Orthorhombic TaNb2WTe8 from first principles

This crystal was built from TaNb2WSe8 (Imm2; itself a constructed crystal) by replacing Se by Te.

How was it computed?
Structure relaxed by r2SCAN+rVV10 in the program VASP. Relaxed separately: rev-vdW-DF2 (VASP).

Computing times, on virtual CPUs of a shared Intel Xeon server
Method | k-points | One run
r2SCAN+rVV10 (VASP) | 9×9×9 | 7 min on 16 CPUs
rev-vdW-DF2 (VASP) | 9×9×9 | 4.5 min on 16 CPUs
r2SCAN-L (VASP) | 9×9×9 | 8.8 min on 16 CPUs
One run is the wall time to compute the 12-atom cell from scratch, at fixed geometry with those k-points, plus any analysis of its bands, orbitals and charges, which differs between methods.

The density of states is a broadened average over interpolated bands, and can be 20% or more from the value at the Fermi level itself.

Where are the atoms?
The crystal is orthorhombic, Imm2 (No. 44), with a = 3.668 Å, b = 27.492 Å, c = 6.347 Å. Its sites are Te 4d (0, 0.0625, 0.338), 4d (0, 0.1838, 0.671), 4d (0, 0.3165, 0.672), 4d (0, 0.4328, 0.333); Nb 4d (0, 0.2498, 0.005); Ta 2a (0, 0, 0.986); W 2b (0, 1/2, 0.018).

What does the calculation predict?
Property | Method and value
Formation energy (eV/atom) | r2SCAN+rVV10 gives −0.373, rev-vdW-DF2 gives −0.305
Volume per atom (Å³) | r2SCAN+rVV10 gives 26.67, rev-vdW-DF2 gives 26.07
Density of states within 0.4 eV of E_F (states/eV per atom) | r2SCAN+rVV10 gives 0.60, rev-vdW-DF2 gives 0.65

It has no band gap in r2SCAN+rVV10, and the states at the Fermi level are mainly Nb d and Te p.